Relaxed crystal structures

Na2AgAlP2 (Ibam), relaxed in r2SCAN+rVV10:
{"group": "Ibam", "cell": {"a": 5.758, "b": 13.654, "c": 5.905}, "sites": [["Na", "8j", 0.2166, 0.1781, 0], ["Ag", "4a", 0, 0, 0.25], ["Al", "4b", 0.5, 0, 0.25], ["P", "8j", 0.2085, 0.3911, 0]]}

K2LiAlP2 (Ibam), relaxed in r2SCAN+rVV10:
{"group": "Ibam", "cell": {"a": 6.118, "b": 14.626, "c": 6.069}, "sites": [["K", "8j", 0.226, 0.1751, 0], ["Li", "4a", 0, 0, 0.25], ["Al", "4b", 0.5, 0, 0.25], ["P", "8j", 0.2215, 0.4106, 0]]}

Na2LiAlP2 (Ibam), relaxed in r2SCAN+rVV10:
{"group": "Ibam", "cell": {"a": 5.772, "b": 13.354, "c": 5.862}, "sites": [["Na", "8j", 0.2284, 0.1787, 0], ["Li", "4a", 0, 0, 0.25], ["Al", "4b", 0.5, 0, 0.25], ["P", "8j", 0.2267, 0.397, 0]]}

Ba3AlP3 (Cmce), relaxed in r2SCAN+rVV10:
{"group": "Cmce", "cell": {"a": 19.324, "b": 6.753, "c": 12.98}, "sites": [["Ba", "8f", 0, 0.1619, 0.1561], ["Ba", "16g", 0.1759, 0.1831, 0.8699], ["Al", "8d", 0.4183, 0, 0], ["P", "8f", 0, 0.2032, 0.4081], ["P", "16g", 0.155, 0.1849, 0.6172]]}

Ca3Al2P4 (C2/c), relaxed in r2SCAN+rVV10:
{"group": "C2/c", "cell": {"a": 12.597, "b": 9.802, "c": 6.43, "beta": 90.52}, "sites": [["Ca", "4e", 0, 0.0988, 0.25], ["Ca", "8f", 0.1203, 0.371, 0.9716], ["Al", "8f", 0.2037, 0.1241, 0.5892], ["P", "8f", 0.1132, 0.3284, 0.4765], ["P", "8f", 0.1557, 0.0863, 0.9368]]}

Na2AgAlP2 (Cmce), relaxed in r2SCAN+rVV10:
{"group": "Cmce", "cell": {"a": 11.686, "b": 13.754, "c": 5.784}, "sites": [["Na", "8e", 0.25, 0.1801, 0.25], ["Na", "8f", 0, 0.1784, 0.704], ["Ag", "8d", 0.3826, 0, 0], ["Al", "8d", 0.1305, 0, 0], ["P", "8e", 0.25, 0.3927, 0.25], ["P", "8f", 0, 0.1097, 0.192]]}

Na2CuAlP2 (Ibam), relaxed in r2SCAN+rVV10:
{"group": "Ibam", "cell": {"a": 5.464, "b": 13.605, "c": 5.73}, "sites": [["Na", "8j", 0.2295, 0.1784, 0], ["Cu", "4a", 0, 0, 0.25], ["Al", "4b", 0.5, 0, 0.25], ["P", "8j", 0.2379, 0.3962, 0]]}
